Relaxed crystal structures

YRe2Si2C (P4/mmm), relaxed in r2SCAN:
{"group": "P4/mmm", "cell": {"a": 4.145, "c": 5.212}, "sites": [["Y", "1a", 0, 0, 0], ["Re", "2e", 0, 0.5, 0.5], ["Si", "2h", 0.5, 0.5, 0.2222], ["C", "1b", 0, 0, 0.5]]}

W2ReCN2 (P4/mmm), relaxed in r2SCAN:
{"group": "P4/mmm", "cell": {"a": 4.116, "c": 4.097}, "sites": [["Re", "1c", 0.5, 0.5, 0], ["W", "2e", 0, 0.5, 0.5], ["N", "2f", 0, 0.5, 0], ["C", "1b", 0, 0, 0.5]]}

LaTa2B2C (I4/mmm), relaxed in r2SCAN:
{"group": "I4/mmm", "cell": {"a": 3.844, "c": 12.303}, "sites": [["La", "2a", 0, 0, 0], ["Ta", "4d", 0, 0.5, 0.25], ["B", "4e", 0, 0, 0.3818], ["C", "2b", 0, 0, 0.5]]}

YTa2B2C (I4/mmm), relaxed in r2SCAN:
{"group": "I4/mmm", "cell": {"a": 3.758, "c": 12.151}, "sites": [["Y", "2a", 0, 0, 0], ["Ta", "4d", 0, 0.5, 0.25], ["B", "4e", 0, 0, 0.3814], ["C", "2b", 0, 0, 0.5]]}

HfRe2B2C (P4/mmm), relaxed in r2SCAN:
{"group": "P4/mmm", "cell": {"a": 3.953, "c": 4.564}, "sites": [["Hf", "1a", 0, 0, 0], ["Re", "2e", 0, 0.5, 0.5], ["B", "2h", 0.5, 0.5, 0.1891], ["C", "1b", 0, 0, 0.5]]}

La2BCO2 (I4mm), relaxed in r2SCAN:
{"group": "I4mm", "cell": {"a": 3.992, "c": 13.337}, "sites": [["La", "2a", 0, 0, 0.3556], ["La", "2a", 0, 0, 0.6667], ["O", "4b", 0, 0.5, 0.2672], ["B", "2a", 0, 0, 0.9779], ["C", "2a", 0, 0, 0.0816]]}

BaIr2B2C (I4/mmm), relaxed in r2SCAN:
{"group": "I4/mmm", "cell": {"a": 3.94, "c": 10.617}, "sites": [["Ba", "2a", 0, 0, 0], ["Ir", "4d", 0, 0.5, 0.25], ["B", "4e", 0, 0, 0.3564], ["C", "2b", 0, 0, 0.5]]}
